Relaxed crystal structures

Sc2CrRh5B2 (P4/mbm), relaxed in PBE:
{"group": "P4/mbm", "cell": {"a": 9.344, "c": 3.079}, "sites": [["Sc", "4g", 0.1759, 0.6759, 0], ["Cr", "2a", 0, 0, 0], ["Rh", "2c", 0, 0.5, 0.5], ["Rh", "8j", 0.0711, 0.219, 0.5], ["B", "4g", 0.3764, 0.8764, 0]]}

Sc2CrIr5B2 (P4/mbm), relaxed in PBE:
{"group": "P4/mbm", "cell": {"a": 9.42, "c": 3.06}, "sites": [["Sc", "4g", 0.1769, 0.6769, 0], ["Cr", "2a", 0, 0, 0], ["Ir", "2c", 0, 0.5, 0.5], ["Ir", "8j", 0.0705, 0.2179, 0.5], ["B", "4g", 0.377, 0.877, 0]]}

ScCrC2 (Pmmn), relaxed in PBE:
{"group": "Pmmn", "origin": 2, "cell": {"a": 3.111, "b": 9.641, "c": 5.481}, "sites": [["Sc", "4e", 0.25, -0.0042, 0.2495], ["Cr", "2a", 0.25, 0.25, 0.9473], ["Cr", "2b", 0.25, 0.75, 0.6139], ["C", "4e", 0.25, 0.1728, 0.5856], ["C", "4e", 0.25, 0.6341, 0.9131]]}

ScTiCrB6 (Pmma), relaxed in PBE:
{"group": "Pmma", "cell": {"a": 5.914, "b": 3.275, "c": 8.213}, "sites": [["Ti", "2a", 0, 0, 0], ["Cr", "2e", 0.25, 0, 0.274], ["Sc", "2e", 0.25, 0, 0.6362], ["B", "2f", 0.25, 0.5, 0.0932], ["B", "2f", 0.25, 0.5, 0.8797], ["B", "4j", 0.0107, 0.5, 0.2149], ["B", "4j", 0.0958, 0.5, 0.4195]]}

ScVCrB6 (Pmma), relaxed in PBE:
{"group": "Pmma", "cell": {"a": 5.865, "b": 3.207, "c": 8.204}, "sites": [["V", "2a", 0, 0, 0], ["Cr", "2e", 0.25, 0, 0.2719], ["Sc", "2e", 0.25, 0, 0.6373], ["B", "2f", 0.25, 0.5, 0.0907], ["B", "2f", 0.25, 0.5, 0.8805], ["B", "4j", 0.009, 0.5, 0.213], ["B", "4j", 0.0941, 0.5, 0.4187]]}

ScTaCrB6 (Pmma), relaxed in PBE:
{"group": "Pmma", "cell": {"a": 5.958, "b": 3.313, "c": 8.288}, "sites": [["Ta", "2a", 0, 0, 0], ["Cr", "2e", 0.25, 0, 0.278], ["Sc", "2e", 0.25, 0, 0.6356], ["B", "2f", 0.25, 0.5, 0.0971], ["B", "2f", 0.25, 0.5, 0.8773], ["B", "4j", 0.01, 0.5, 0.2184], ["B", "4j", 0.0951, 0.5, 0.4205]]}

ScCrFeB6 (Pmma), relaxed in PBE:
{"group": "Pmma", "cell": {"a": 5.81, "b": 3.157, "c": 8.122}, "sites": [["Cr", "2a", 0, 0, 0], ["Fe", "2e", 0.25, 0, 0.2744], ["Sc", "2e", 0.25, 0, 0.6386], ["B", "2f", 0.25, 0.5, 0.0914], ["B", "2f", 0.25, 0.5, 0.8814], ["B", "4j", 0.0105, 0.5, 0.2127], ["B", "4j", 0.094, 0.5, 0.4172]]}

ScCrCoB6 (Pmma), relaxed in PBE:
{"group": "Pmma", "cell": {"a": 5.819, "b": 3.141, "c": 8.152}, "sites": [["Cr", "2a", 0, 0, 0], ["Co", "2e", 0.25, 0, 0.2761], ["Sc", "2e", 0.25, 0, 0.6395], ["B", "2f", 0.25, 0.5, 0.0906], ["B", "2f", 0.25, 0.5, 0.8811], ["B", "4j", 0.0102, 0.5, 0.2126], ["B", "4j", 0.0943, 0.5, 0.418]]}

ScCrFeB6 (Imm2), relaxed in PBE:
{"group": "Imm2", "cell": {"a": 3.051, "b": 6, "c": 8.441}, "sites": [["Sc", "2a", 0, 0, 0], ["Cr", "2b", 0, 0.5, 0.1824], ["Fe", "2b", 0, 0.5, 0.8873], ["B", "4d", 0, 0.2307, 0.3321], ["B", "4d", 0, 0.2568, 0.7211], ["B", "4d", 0, 0.1535, 0.5297]]}

ScCrReB6 (Pmma), relaxed in PBE:
{"group": "Pmma", "cell": {"a": 5.891, "b": 3.388, "c": 8.218}, "sites": [["Cr", "2a", 0, 0, 0], ["Re", "2e", 0.25, 0, 0.2739], ["Sc", "2e", 0.25, 0, 0.6372], ["B", "2f", 0.25, 0.5, 0.088], ["B", "2f", 0.25, 0.5, 0.8806], ["B", "4j", 0.007, 0.5, 0.2114], ["B", "4j", 0.0924, 0.5, 0.4191]]}
